Relaxed crystal structures

LiLa2ReO6 (P21/c), relaxed in r2SCAN:
{"group": "P2_1/n", "cell": {"a": 5.602, "b": 5.716, "c": 7.809, "beta": 90.7}, "sites": [["Li", "2a", 0, 0, 0], ["Re", "2d", 0, 0, 0.5], ["La", "4e", 0.5134, 0.0509, 0.747], ["O", "4e", 0.9141, 0.0193, 0.259], ["O", "4e", 0.2111, 0.6994, 0.046], ["O", "4e", 0.3087, 0.2224, 0.0449]]}

Ba2TiReO6 (Fm-3m), relaxed in HSE06:
{"group": "Fm-3m", "cell": {"a": 8.009}, "sites": [["Ba", "8c", 0.25, 0.25, 0.25], ["Ti", "4a", 0, 0, 0], ["Re", "4b", 0.5, 0.5, 0.5], ["O", "24e", 0.2473, 0, 0]]}

Pb2TiReO6 (I4/m), relaxed in r2SCAN:
{"group": "I4/m", "cell": {"a": 5.599, "c": 7.958}, "sites": [["Pb", "4d", 0, 0.5, 0.25], ["Ti", "2a", 0, 0, 0], ["Re", "2b", 0, 0, 0.5], ["O", "4e", 0, 0, 0.2484], ["O", "8h", 0.2261, 0.2708, 0]]}

Ba4CoRe2O12 (R-3m), relaxed in r2SCAN:
{"group": "R-3m", "cell": {"a": 5.703, "c": 27.786}, "sites": [["Co", "3a", 0, 0, 0], ["Re", "6c", 0, 0, 0.4188], ["Ba", "6c", 0, 0, 0.1311], ["Ba", "6c", 0, 0, 0.2918], ["O", "18h", 0.1758, 0.3516, 0.0433], ["O", "18h", 0.4897, 0.9794, 0.1206]]}

Ba2TiReO6 (P63/mmc), relaxed in r2SCAN:
{"group": "P6_3/mmc", "cell": {"a": 5.726, "c": 18.659}, "sites": [["Ba", "2a", 0, 0, 0], ["Ba", "4f", "1/3", "2/3", 0.1289], ["Ba", "2d", "2/3", "1/3", 0.25], ["Ti", "4f", "2/3", "1/3", 0.0595], ["Re", "4e", 0, 0, 0.1824], ["O", "6g", 0.5, 0, 0], ["O", "12k", 0.8316, 0.6632, 0.1222], ["O", "6h", 0.1603, 0.3206, 0.25]]}

Ba2TiReO6 (P4/mmm), relaxed in r2SCAN:
{"group": "P4/mmm", "cell": {"a": 5.687, "c": 3.999}, "sites": [["Re", "1a", 0, 0, 0], ["Ti", "1c", 0.5, 0.5, 0], ["Ba", "2e", 0, 0.5, 0.5], ["O", "1b", 0, 0, 0.5], ["O", "1d", 0.5, 0.5, 0.5], ["O", "4j", 0.2517, 0.2517, 0]]}
